Relaxed structures from a DFT study of Mn substituting for Cu at the (112)[1-10] symmetric tilt grain boundary in θ-CuAl2

They can include metastable forms and reference structures, such as a clean host or a free molecule. Learned potentials proposed many of the starting structures, and made any amorphous part.

A periodic cell (Al92Cu45Mn, net moment 3.1 μB), relaxed in r2SCAN with the first 26 atoms held:
138
Lattice="8.4873 4.8752 0 0 9.7504 0 0 0 24.1337" pbc="T T T"
Cu 2.206 10.492 0.028
Al 5.259 6.214 0.235
Cu 5.397 8.657 0.212
Al 5.373 11.349 0.301
Al 1.018 3.475 0.866
Al 1.043 8.431 1.056
Cu 7.33 7.245 1.544
Cu 3.241 7.186 1.645
Cu 7.439 12.091 1.563
Cu 3.236 2.311 1.651
Al 3.938 4.649 1.85
Al 6.684 4.675 1.794
Al 3.839 9.618 1.832
Al 6.823 9.653 1.849
Cu 1.075 7.252 22.241
Cu 5.279 7.357 22.188
Al 4.603 9.841 22.171
Cu 5.276 12.266 22.185
Cu 1.073 2.346 22.286
Al 7.438 8.477 22.813
Al 7.352 13.242 23.09
Al 3.236 3.047 23.456
Al 3.141 7.976 23.458
Al 8.261 5.855 23.911
Al 8.46 10.733 23.936
Cu 2.489 5.522 24.067
Al 1.093 1.107 2.408
Al 1.136 5.879 2.392
Al 5.327 7.298 3.085
Al 5.349 12.129 3.075
Cu 7.458 6.044 3.742
Al 2.429 3.535 3.827
Cu 3.239 6.008 3.816
Al 2.449 8.41 3.831
Al 8.26 8.43 3.78
Cu 3.232 10.896 3.834
Cu 7.499 10.934 3.794
Al 8.265 13.332 3.762
Al 5.361 4.733 4.456
Al 5.362 9.613 4.466
Al 1.109 1.228 5.215
Al 1.127 6.101 5.221
Cu 7.492 4.854 5.841
Al 4.01 2.382 5.899
Cu 3.242 4.812 5.902
Al 4.01 7.257 5.897
Al 6.726 7.284 5.864
Cu 3.246 9.7 5.907
Cu 7.486 9.719 5.859
Al 6.721 12.168 5.864
Al 1.116 3.57 6.523
Al 1.127 8.448 6.519
Al 5.369 4.917 7.276
Al 5.378 9.782 7.303
Al 8.288 6.137 7.947
Cu 7.507 8.516 7.942
Al 8.302 11.026 7.905
Cu 7.501 13.407 7.928
Cu 3.239 3.623 7.994
Al 2.474 6.079 7.981
Cu 3.258 8.491 7.99
Al 2.478 10.948 7.997
Al 5.381 7.25 8.627
Al 5.381 12.139 8.616
Al 1.109 3.683 9.325
Al 1.128 8.714 9.302
Al 6.719 4.96 9.837
Al 6.837 9.897 9.846
Al 4.046 9.698 10.013
Cu 3.247 2.356 10.108
Al 3.854 4.787 10.09
Cu 3.223 7.28 10.119
Cu 7.417 7.353 10.195
Cu 7.445 12.312 10.189
Al 1.057 6.155 10.687
Al 1.167 1.387 11.014
Al 5.319 6.58 11.41
Al 5.288 11.601 11.389
Al 0.244 8.771 11.832
Al 0.064 3.904 11.856
Mn 5.965 9.047 12
Cu 6.298 4.149 12.111
Cu 3.049 5.949 12.259
Al 3.248 8.406 12.324
Al 3.107 3.257 12.363
Al 7.457 11.136 12.941
Al 7.44 6.258 13.04
Cu 1.049 2.533 13.641
Cu 1.15 7.369 13.607
Cu 5.247 12.325 13.726
Cu 5.212 7.403 13.759
Al 1.675 4.961 13.937
Al 4.606 4.999 13.912
Al 1.778 9.944 13.863
Al 4.5 9.99 13.957
Al 7.323 8.747 14.447
Al 7.383 13.54 14.464
Al 3.131 2.501 15.144
Al 3.137 7.324 15.19
Al 0.213 1.295 15.827
Al 0.215 6.197 15.846
Cu 1.003 8.585 15.809
Cu 0.961 3.69 15.863
Cu 5.246 3.731 15.914
Al 6.023 6.214 15.905
Cu 5.234 8.62 15.909
Al 6.045 11.099 15.917
Al 3.114 4.999 16.544
Al 3.12 9.892 16.533
Al 7.348 8.532 17.291
Al 7.373 13.405 17.287
Al 1.766 2.461 17.932
Cu 0.998 4.907 17.931
Al 1.759 7.344 17.926
Cu 0.999 9.778 17.914
Cu 5.243 4.938 17.978
Al 4.471 7.378 17.986
Cu 5.241 9.821 17.992
Al 4.468 12.252 17.98
Al 7.372 6.187 18.588
Al 7.372 11.059 18.602
Al 3.123 4.85 19.372
Al 3.118 9.726 19.361
Cu 0.995 1.229 20.012
Al 0.197 3.609 19.995
Cu 0.994 6.109 20.014
Al 0.211 8.494 19.999
Al 6.031 3.68 20.053
Cu 5.254 6.146 20.058
Al 6.023 8.564 20.07
Cu 5.251 11.013 20.077
Al 3.12 2.499 20.689
Al 3.126 7.386 20.684
Al 7.379 5.936 21.379
Al 7.39 10.927 21.405
Al 1.722 4.747 21.912
Al 1.754 9.654 21.922
Al 4.542 4.928 22.082

A periodic cell (Al92Cu45Mn, net moment 2.9 μB), relaxed in r2SCAN with the first 26 atoms held:
138
Lattice="8.4873 4.8752 0 0 9.7504 0 0 0 24.1337" pbc="T T T"
Cu 2.206 10.492 0.028
Al 5.259 6.214 0.235
Cu 5.397 8.657 0.212
Al 5.373 11.349 0.301
Al 1.018 3.475 0.866
Al 1.043 8.431 1.056
Cu 7.33 7.245 1.544
Cu 3.241 7.186 1.645
Cu 7.439 12.091 1.563
Cu 3.236 2.311 1.651
Al 3.938 4.649 1.85
Al 6.684 4.675 1.794
Al 3.839 9.618 1.832
Al 6.823 9.653 1.849
Cu 1.075 7.252 22.241
Cu 5.279 7.357 22.188
Al 4.603 9.841 22.171
Cu 5.276 12.266 22.185
Cu 1.073 2.346 22.286
Al 7.438 8.477 22.813
Al 7.352 13.242 23.09
Al 3.236 3.047 23.456
Al 3.141 7.976 23.458
Al 8.261 5.855 23.911
Al 8.46 10.733 23.936
Cu 2.489 5.522 24.067
Al 1.085 1.108 2.405
Al 1.13 5.879 2.393
Al 5.322 7.297 3.086
Al 5.348 12.128 3.074
Cu 7.451 6.046 3.74
Al 2.423 3.536 3.824
Cu 3.23 6.008 3.813
Al 2.44 8.41 3.823
Al 8.254 8.432 3.785
Cu 3.223 10.898 3.828
Cu 7.493 10.931 3.8
Al 8.256 13.332 3.768
Al 5.351 4.736 4.457
Al 5.358 9.615 4.462
Al 1.096 1.23 5.212
Al 1.12 6.101 5.225
Cu 7.471 4.852 5.837
Al 3.999 2.388 5.895
Cu 3.231 4.811 5.902
Al 4.007 7.255 5.88
Al 6.716 7.287 5.869
Cu 3.237 9.701 5.893
Cu 7.478 9.721 5.87
Al 6.699 12.171 5.864
Al 1.107 3.567 6.524
Al 1.098 8.457 6.508
Al 5.354 4.918 7.292
Al 5.367 9.797 7.296
Al 8.27 6.141 7.927
Cu 3.228 8.485 7.949
Al 8.281 11.034 7.921
Cu 7.477 13.417 7.939
Cu 3.241 3.631 8.004
Al 2.468 6.077 7.966
Cu 7.491 8.521 7.958
Al 2.455 10.966 7.959
Al 5.378 7.266 8.613
Al 5.365 12.137 8.633
Al 1.108 3.643 9.307
Al 1.105 8.772 9.288
Al 6.723 4.999 9.854
Al 3.989 9.721 9.941
Al 6.813 9.89 9.873
Cu 3.228 2.338 10.103
Al 3.872 4.79 10.118
Cu 3.221 7.327 10.079
Cu 7.439 7.394 10.239
Cu 7.413 12.309 10.208
Al 1.068 6.182 10.547
Al 1.184 1.407 11.102
Al 5.308 6.696 11.372
Al 5.247 11.564 11.41
Al 0.254 8.753 11.838
Al 0.194 3.981 11.867
Cu 6.286 4.132 12.093
Cu 6.157 9.106 12.064
Mn 3.012 5.992 12.276
Al 3.227 8.467 12.272
Al 3.117 3.321 12.361
Al 7.483 11.186 12.936
Al 7.457 6.238 13.022
Cu 1.053 2.527 13.657
Cu 1.13 7.392 13.651
Cu 5.255 7.449 13.697
Cu 5.254 12.321 13.731
Al 4.638 5.021 13.895
Al 1.81 9.96 13.884
Al 4.578 9.979 13.904
Al 1.718 4.968 14.03
Al 7.373 8.736 14.455
Al 7.397 13.556 14.463
Al 3.167 7.318 15.091
Al 3.146 2.49 15.155
Al 0.218 1.296 15.843
Cu 1.032 8.582 15.822
Cu 0.987 3.684 15.896
Cu 5.259 3.747 15.903
Al 0.205 6.201 15.887
Al 6.037 6.22 15.898
Cu 5.253 8.616 15.881
Al 6.041 11.098 15.902
Al 3.136 9.88 16.52
Al 3.136 5.022 16.572
Al 7.358 8.529 17.295
Al 7.383 13.409 17.287
Al 1.782 2.458 17.948
Al 1.778 7.341 17.938
Cu 1.012 9.774 17.915
Cu 1.006 4.903 17.955
Cu 5.259 4.931 17.986
Al 4.49 7.373 17.967
Cu 5.249 9.815 17.976
Al 4.489 12.251 17.972
Al 7.382 6.182 18.592
Al 7.38 11.056 18.598
Al 3.135 4.85 19.382
Al 3.129 9.722 19.356
Cu 1.004 1.224 20.014
Al 0.198 3.603 20.004
Cu 1 6.11 20.023
Al 0.217 8.493 20.002
Al 6.042 3.676 20.057
Cu 5.26 6.147 20.058
Al 6.026 8.562 20.067
Cu 5.256 11.007 20.071
Al 3.125 2.495 20.692
Al 3.131 7.386 20.688
Al 7.384 5.941 21.379
Al 7.392 10.927 21.404
Al 1.724 4.745 21.915
Al 1.756 9.655 21.925
Al 4.545 4.927 22.083

A periodic cell (Al92Cu45Mn, net moment 3.2 μB), relaxed in r2SCAN with the first 26 atoms held:
138
Lattice="8.4873 4.8752 0 0 9.7504 0 0 0 24.1337" pbc="T T T"
Cu 2.206 10.492 0.028
Al 5.259 6.214 0.235
Cu 5.397 8.657 0.212
Al 5.373 11.349 0.301
Al 1.018 3.475 0.866
Al 1.043 8.431 1.056
Cu 7.33 7.245 1.544
Cu 3.241 7.186 1.645
Cu 7.439 12.091 1.563
Cu 3.236 2.311 1.651
Al 3.938 4.649 1.85
Al 6.684 4.675 1.794
Al 3.839 9.618 1.832
Al 6.823 9.653 1.849
Cu 1.075 7.252 22.241
Cu 5.279 7.357 22.188
Al 4.603 9.841 22.171
Cu 5.276 12.266 22.185
Cu 1.073 2.346 22.286
Al 7.438 8.477 22.813
Al 7.352 13.242 23.09
Al 3.236 3.047 23.456
Al 3.141 7.976 23.458
Al 8.261 5.855 23.911
Al 8.46 10.733 23.936
Cu 2.489 5.522 24.067
Al 1.093 1.107 2.406
Al 1.137 5.881 2.392
Al 5.327 7.295 3.087
Al 5.349 12.131 3.073
Cu 7.46 6.044 3.738
Al 2.433 3.539 3.83
Cu 3.24 6.006 3.814
Al 2.447 8.407 3.828
Al 8.264 8.431 3.774
Cu 3.231 10.898 3.833
Cu 7.499 10.934 3.793
Al 8.264 13.332 3.764
Al 5.362 4.735 4.46
Al 5.362 9.614 4.463
Al 1.109 1.23 5.216
Al 1.131 6.104 5.22
Cu 7.49 4.847 5.836
Al 4.014 2.386 5.899
Cu 3.247 4.818 5.907
Al 4.01 7.254 5.895
Al 6.728 7.288 5.852
Cu 3.243 9.695 5.896
Cu 7.492 9.729 5.856
Al 6.721 12.168 5.868
Al 1.131 3.578 6.531
Al 1.119 8.451 6.528
Al 5.383 4.904 7.288
Al 5.365 9.797 7.29
Al 8.307 6.144 7.891
Cu 7.512 8.542 7.921
Al 8.297 11.025 7.943
Cu 7.513 13.401 7.939
Cu 3.258 3.632 8.008
Al 2.477 6.074 7.995
Cu 3.236 8.492 7.976
Al 2.471 10.959 7.971
Al 5.38 7.263 8.583
Al 5.381 12.14 8.622
Al 1.131 3.792 9.347
Al 1.117 8.672 9.349
Al 6.828 5.014 9.844
Al 6.74 9.862 9.837
Al 3.917 9.705 10.02
Cu 3.216 2.372 10.108
Al 4.027 4.808 10.063
Cu 3.228 7.269 10.104
Cu 7.495 7.407 10.091
Cu 7.411 12.261 10.205
Al 1.091 6.207 10.919
Al 1.149 1.394 11.036
Al 5.417 6.816 11.309
Al 5.247 11.538 11.405
Al 0.002 3.897 11.854
Al 0.062 8.815 11.869
Mn 5.937 4.258 12.054
Cu 6.015 9.176 12.081
Cu 3.272 5.922 12.258
Al 3.184 8.384 12.295
Al 3.154 3.299 12.368
Al 7.429 11.172 12.977
Al 7.401 6.207 13.138
Cu 1.039 2.538 13.602
Cu 1.102 7.41 13.594
Cu 5.196 7.409 13.7
Al 1.621 5 13.829
Al 1.746 9.937 13.831
Cu 5.207 12.293 13.774
Al 4.477 9.96 13.954
Al 4.477 5 14.118
Al 7.311 8.724 14.455
Al 7.319 13.555 14.475
Al 3.096 2.483 15.163
Al 3.123 7.335 15.161
Al 0.224 1.306 15.826
Cu 0.966 3.712 15.831
Al 0.225 6.193 15.821
Cu 0.987 8.586 15.798
Al 6.049 6.227 15.941
Cu 5.22 8.605 15.896
Al 6.041 11.068 15.91
Cu 5.247 3.692 15.973
Al 3.107 9.876 16.536
Al 3.107 5.008 16.56
Al 7.351 8.532 17.283
Al 7.377 13.398 17.299
Al 1.758 2.465 17.92
Cu 0.995 4.904 17.922
Al 1.748 7.346 17.917
Cu 0.994 9.783 17.908
Cu 5.238 4.934 18.002
Al 4.461 7.373 17.984
Cu 5.24 9.811 17.986
Al 4.455 12.238 18.01
Al 7.37 6.187 18.598
Al 7.37 11.053 18.597
Al 3.121 4.845 19.384
Al 3.113 9.726 19.356
Cu 0.993 1.23 20.013
Al 0.197 3.608 19.991
Cu 0.996 6.107 20.006
Al 0.213 8.496 19.999
Al 6.035 3.678 20.065
Cu 5.25 6.15 20.066
Al 6.021 8.559 20.065
Cu 5.255 11.005 20.078
Al 3.121 2.495 20.692
Al 3.123 7.388 20.683
Al 7.379 5.94 21.383
Al 7.394 10.924 21.402
Al 1.721 4.746 21.911
Al 1.753 9.655 21.922
Al 4.539 4.928 22.086

A slab (Al92Cu45Mn, net moment 3.4 μB), relaxed in r2SCAN with the first 26 atoms held:
138
Lattice="8.4873 4.8752 0 0 9.7504 0 0 0 36.73" pbc="T T F"
Al 4.653 9.861 16.33
Cu 5.326 12.283 16.344
Cu 1.134 2.365 16.442
Cu 1.128 7.278 16.404
Cu 5.34 7.372 16.353
Al 7.498 8.501 16.944
Al 7.402 13.268 17.236
Al 3.289 3.054 17.622
Al 3.202 7.982 17.62
Al 0.022 5.878 18.091
Al 8.321 5.877 18.073
Cu 2.542 5.522 18.235
Cu 2.274 10.495 18.33
Al 5.314 6.227 18.544
Cu 5.461 8.673 18.502
Al 5.428 11.358 18.605
Al 1.071 3.484 19.176
Al 1.094 8.432 19.334
Cu 7.394 7.242 19.864
Cu 7.496 12.094 19.878
Cu 3.29 2.313 19.969
Cu 3.291 7.186 19.957
Al 6.75 4.679 20.083
Al 3.899 9.619 20.14
Al 6.899 9.654 20.135
Al 3.986 4.658 20.159
Al 3.205 8.311 6.545
Al 3.2 3.476 6.973
Cu 3.198 6.038 7.176
Al 7.555 6.227 7.543
Al 7.323 11.098 7.541
Al 1.129 4.959 7.662
Al 5.258 4.965 7.692
Cu 1.133 7.432 7.792
Cu 5.269 7.439 7.806
Cu 1.137 2.535 7.919
Cu 5.263 12.291 7.932
Al 1.75 9.942 7.955
Al 4.641 9.946 7.978
Al 7.39 8.644 8.604
Al 7.491 13.516 8.595
Al 3.203 7.388 9.35
Al 3.204 2.398 9.469
Cu 1.093 3.786 10.005
Cu 5.312 3.793 10.026
Al 0.333 6.218 10.023
Al 6.064 6.235 10.046
Cu 1.069 8.612 10.009
Cu 5.325 8.623 10.042
Al 0.316 1.344 10.062
Al 6.085 11.106 10.082
Al 3.201 5.053 10.683
Al 3.195 9.83 10.709
Al 7.44 8.576 11.437
Al 7.439 13.451 11.435
Al 1.839 2.511 12.095
Cu 1.074 4.944 12.103
Cu 5.319 4.959 12.132
Al 1.842 7.386 12.088
Al 4.543 7.401 12.115
Cu 1.067 9.819 12.104
Cu 5.321 9.839 12.147
Al 4.559 12.283 12.121
Al 7.441 6.224 12.747
Al 7.44 11.097 12.753
Al 3.196 4.882 13.523
Al 3.191 9.725 13.52
Cu 1.068 1.267 14.18
Al 0.257 3.643 14.151
Al 6.1 3.704 14.211
Cu 1.058 6.143 14.175
Cu 5.326 6.17 14.215
Al 0.272 8.525 14.162
Al 6.085 8.586 14.226
Cu 5.314 11.036 14.231
Al 3.188 2.527 14.854
Al 3.192 7.401 14.862
Al 7.445 5.951 15.542
Al 7.452 10.952 15.56
Al 1.78 4.774 16.07
Al 1.815 9.68 16.085
Al 4.598 4.947 16.243
Al 1.138 1.103 20.711
Al 1.185 5.894 20.693
Al 5.375 7.28 21.388
Al 5.405 12.135 21.385
Al 2.47 3.543 22.142
Cu 3.274 6.012 22.131
Cu 7.501 6.036 22.06
Al 2.489 8.414 22.127
Al 8.303 8.425 22.095
Cu 3.275 10.909 22.147
Cu 7.552 10.931 22.095
Al 8.305 13.331 22.077
Al 5.406 9.607 22.715
Al 5.394 4.738 22.785
Al 1.131 1.232 23.535
Al 1.165 6.092 23.558
Al 4.029 2.396 24.244
Cu 3.279 4.815 24.222
Cu 7.512 4.826 24.166
Al 4.032 7.272 24.223
Al 6.748 7.263 24.167
Cu 3.24 9.704 24.2
Cu 7.542 9.713 24.159
Al 6.765 12.146 24.187
Al 1.133 8.452 24.818
Al 1.175 3.569 24.888
Al 5.367 9.788 25.431
Al 5.397 4.917 25.624
Cu 7.554 8.46 26.219
Al 2.585 6.093 26.318
Al 8.247 6.083 26.279
Cu 3.291 8.524 26.322
Al 2.498 10.953 26.346
Al 8.348 10.976 26.291
Cu 7.462 13.376 26.304
Cu 3.27 3.626 26.352
Al 5.387 7.269 26.951
Al 5.367 12.168 26.958
Al 1.123 8.447 27.492
Al 1.073 3.65 27.744
Al 6.381 9.837 27.791
Cu 3.298 2.345 28.531
Al 3.361 4.781 28.622
Al 7.333 4.832 28.572
Cu 3.309 7.253 28.577
Cu 7.422 7.389 28.575
Al 3.358 9.648 28.732
Mn 7.453 12.065 28.702
Al 1.101 1.269 28.962
Al 1.151 6.076 29.003
Cu 5.347 3.677 29.364
Al 5.348 6.184 29.615
Cu 5.361 8.559 29.605
Al 5.293 11.071 29.896
Al 1.01 8.569 30.112
Al 7.581 9.591 30.077

A slab (Al92Cu45Mn, net moment 3.7 μB), relaxed in r2SCAN with the first 26 atoms held:
138
Lattice="8.4873 4.8752 0 0 9.7504 0 0 0 36.73" pbc="T T F"
Al 4.653 9.861 16.33
Cu 5.326 12.283 16.344
Cu 1.134 2.365 16.442
Cu 1.128 7.278 16.404
Cu 5.34 7.372 16.353
Al 7.498 8.501 16.944
Al 7.402 13.268 17.236
Al 3.289 3.054 17.622
Al 3.202 7.982 17.62
Al 0.022 5.878 18.091
Al 8.321 5.877 18.073
Cu 2.542 5.522 18.235
Cu 2.274 10.495 18.33
Al 5.314 6.227 18.544
Cu 5.461 8.673 18.502
Al 5.428 11.358 18.605
Al 1.071 3.484 19.176
Al 1.094 8.432 19.334
Cu 7.394 7.242 19.864
Cu 7.496 12.094 19.878
Cu 3.29 2.313 19.969
Cu 3.291 7.186 19.957
Al 6.75 4.679 20.083
Al 3.899 9.619 20.14
Al 6.899 9.654 20.135
Al 3.986 4.658 20.159
Al 3.076 8.359 6.5
Al 3.188 3.482 6.965
Cu 3.177 6.067 7.128
Al 7.556 6.227 7.542
Al 7.263 11.058 7.545
Al 1.118 4.966 7.643
Mn 5.279 7.55 7.623
Al 5.239 4.98 7.669
Cu 1.071 7.416 7.783
Cu 1.149 2.541 7.93
Al 1.571 9.917 7.902
Cu 5.248 12.319 7.934
Al 4.447 10.039 8.024
Al 7.468 13.5 8.603
Al 7.435 8.639 8.665
Al 3.179 7.407 9.307
Al 3.201 2.424 9.493
Cu 1.101 3.787 10.009
Cu 5.3 3.809 10.03
Al 0.322 6.214 10.018
Al 6.033 6.261 10.005
Cu 1.054 8.61 10.011
Cu 5.308 8.643 10.006
Al 0.303 1.348 10.076
Al 6.068 11.123 10.086
Al 3.194 5.085 10.684
Al 3.176 9.832 10.716
Al 7.425 13.456 11.434
Al 7.431 8.582 11.45
Al 1.842 2.512 12.104
Cu 1.072 4.947 12.105
Cu 5.315 4.983 12.121
Al 1.842 7.388 12.085
Al 4.545 7.417 12.113
Cu 1.057 9.816 12.108
Cu 5.315 9.842 12.137
Al 4.556 12.297 12.129
Al 7.435 6.229 12.746
Al 7.436 11.106 12.754
Al 3.195 4.885 13.526
Al 3.188 9.73 13.521
Cu 1.064 1.267 14.181
Al 0.253 3.646 14.153
Al 6.092 3.71 14.208
Cu 1.057 6.146 14.175
Cu 5.321 6.175 14.213
Al 0.266 8.526 14.166
Al 6.083 8.59 14.228
Cu 5.312 11.038 14.226
Al 3.187 2.529 14.851
Al 3.191 7.407 14.859
Al 7.44 5.95 15.541
Al 7.449 10.952 15.559
Al 1.78 4.774 16.07
Al 1.816 9.68 16.086
Al 4.599 4.946 16.242
Al 1.144 1.104 20.708
Al 1.185 5.894 20.693
Al 5.376 7.289 21.394
Al 5.402 12.125 21.387
Cu 7.509 6.039 22.042
Al 2.465 3.541 22.136
Cu 3.275 6.016 22.137
Al 2.488 8.416 22.136
Al 8.302 8.425 22.088
Cu 7.55 10.93 22.091
Al 8.312 13.328 22.07
Cu 3.271 10.902 22.159
Al 5.394 4.735 22.74
Al 5.397 9.606 22.74
Al 1.135 1.23 23.541
Al 1.154 6.108 23.551
Cu 7.524 4.835 24.133
Cu 3.244 4.811 24.217
Al 6.741 7.262 24.15
Cu 3.244 9.69 24.222
Cu 7.526 9.706 24.15
Al 6.742 12.141 24.151
Al 4.003 2.394 24.257
Al 4.002 7.267 24.252
Al 1.145 3.57 24.908
Al 1.147 8.45 24.907
Al 5.36 4.919 25.488
Al 5.359 9.793 25.487
Al 8.349 6.105 26.236
Cu 7.502 8.461 26.22
Al 8.346 10.981 26.244
Cu 7.504 13.34 26.211
Cu 3.229 3.638 26.36
Al 2.528 6.094 26.351
Cu 3.233 8.514 26.361
Al 2.532 10.968 26.356
Al 5.309 7.292 26.992
Al 5.309 12.173 26.991
Al 1.041 3.643 27.783
Al 6.479 5.002 27.85
Al 1.041 8.518 27.779
Al 6.466 9.877 27.85
Cu 7.357 7.356 28.541
Cu 7.357 12.227 28.537
Cu 3.259 2.388 28.596
Al 3.437 4.828 28.608
Cu 3.258 7.263 28.593
Al 3.431 9.702 28.619
Al 1.005 1.218 28.954
Al 1.009 6.095 28.955
Cu 5.365 3.724 29.608
Cu 5.363 8.601 29.613
Al 5.341 6.229 29.933
Al 5.338 11.105 29.94
Al 7.641 4.582 30.192
Al 7.636 9.473 30.192

A slab (Al92Cu45Mn, net moment 3.3 μB), relaxed in r2SCAN with the first 26 atoms held:
138
Lattice="8.4873 4.8752 0 0 9.7504 0 0 0 36.73" pbc="T T F"
Al 4.653 9.861 16.33
Cu 5.326 12.283 16.344
Cu 1.134 2.365 16.442
Cu 1.128 7.278 16.404
Cu 5.34 7.372 16.353
Al 7.498 8.501 16.944
Al 7.402 13.268 17.236
Al 3.289 3.054 17.622
Al 3.202 7.982 17.62
Al 0.022 5.878 18.091
Al 8.321 5.877 18.073
Cu 2.542 5.522 18.235
Cu 2.274 10.495 18.33
Al 5.314 6.227 18.544
Cu 5.461 8.673 18.502
Al 5.428 11.358 18.605
Al 1.071 3.484 19.176
Al 1.094 8.432 19.334
Cu 7.394 7.242 19.864
Cu 7.496 12.094 19.878
Cu 3.29 2.313 19.969
Cu 3.291 7.186 19.957
Al 6.75 4.679 20.083
Al 3.899 9.619 20.14
Al 6.899 9.654 20.135
Al 3.986 4.658 20.159
Al 3.212 8.337 6.511
Al 3.27 3.524 6.854
Cu 3.226 6.079 7.128
Al 7.504 6.207 7.52
Al 7.335 11.108 7.535
Al 1.179 5.002 7.684
Al 5.239 4.978 7.734
Mn 1.157 2.537 7.762
Cu 1.133 7.431 7.795
Cu 5.254 7.456 7.822
Al 1.696 9.881 7.945
Cu 5.293 12.305 7.929
Al 4.625 9.967 7.976
Al 7.4 8.65 8.584
Al 7.485 13.513 8.62
Al 3.195 7.392 9.343
Al 3.21 2.447 9.404
Al 0.332 1.352 10.019
Cu 1.094 3.781 9.978
Cu 5.307 3.799 10.038
Al 0.335 6.22 10.036
Cu 1.068 8.604 10.022
Cu 5.326 8.636 10.034
Al 6.061 6.244 10.066
Al 6.075 11.113 10.077
Al 3.2 5.055 10.697
Al 3.195 9.865 10.698
Al 7.441 8.59 11.429
Al 7.436 13.458 11.441
Al 1.831 2.514 12.086
Cu 1.073 4.938 12.1
Cu 5.32 4.965 12.145
Al 1.845 7.389 12.094
Al 4.538 7.411 12.114
Cu 1.066 9.833 12.094
Cu 5.319 9.845 12.145
Al 4.545 12.287 12.113
Al 7.445 6.232 12.741
Al 7.438 11.103 12.754
Al 3.195 4.883 13.529
Al 3.189 9.727 13.515
Cu 1.068 1.267 14.18
Al 0.258 3.644 14.151
Al 6.099 3.705 14.215
Cu 1.058 6.144 14.172
Cu 5.325 6.175 14.219
Al 0.274 8.531 14.158
Al 6.087 8.59 14.224
Cu 5.311 11.039 14.228
Al 3.186 2.526 14.851
Al 3.191 7.407 14.862
Al 7.444 5.95 15.541
Al 7.451 10.953 15.559
Al 1.78 4.776 16.072
Al 1.818 9.679 16.084
Al 4.598 4.947 16.246
Al 1.143 1.104 20.707
Al 1.185 5.895 20.693
Al 5.376 7.288 21.394
Al 5.402 12.125 21.386
Cu 7.509 6.039 22.042
Al 2.465 3.542 22.136
Cu 3.275 6.016 22.137
Al 2.487 8.416 22.136
Al 8.302 8.424 22.088
Cu 7.55 10.93 22.091
Al 8.312 13.328 22.07
Cu 3.27 10.902 22.158
Al 5.394 4.734 22.74
Al 5.397 9.607 22.74
Al 1.135 1.23 23.541
Al 1.153 6.109 23.552
Cu 7.523 4.836 24.133
Cu 3.243 4.811 24.217
Al 6.74 7.262 24.15
Cu 3.243 9.69 24.222
Cu 7.526 9.706 24.15
Al 6.742 12.141 24.151
Al 4.001 2.394 24.257
Al 4 7.267 24.252
Al 1.145 3.57 24.908
Al 1.146 8.45 24.908
Al 5.358 4.919 25.487
Al 5.358 9.793 25.485
Al 8.347 6.106 26.237
Cu 7.501 8.461 26.219
Al 8.345 10.981 26.245
Cu 7.503 13.34 26.211
Cu 3.228 3.638 26.36
Al 2.527 6.094 26.351
Cu 3.232 8.514 26.361
Al 2.53 10.968 26.356
Al 5.308 7.291 26.99
Al 5.308 12.173 26.99
Al 1.04 3.643 27.783
Al 6.476 5.001 27.849
Al 1.039 8.518 27.781
Al 6.462 9.877 27.849
Cu 7.356 7.355 28.539
Cu 7.356 12.225 28.537
Cu 3.258 2.388 28.596
Al 3.438 4.828 28.608
Cu 3.259 7.263 28.592
Al 3.43 9.701 28.619
Al 1.005 1.218 28.955
Al 1.01 6.094 28.956
Cu 5.365 3.723 29.609
Cu 5.362 8.599 29.613
Al 5.343 6.228 29.935
Al 5.337 11.104 29.94
Al 7.644 4.575 30.188
Al 7.636 9.471 30.189
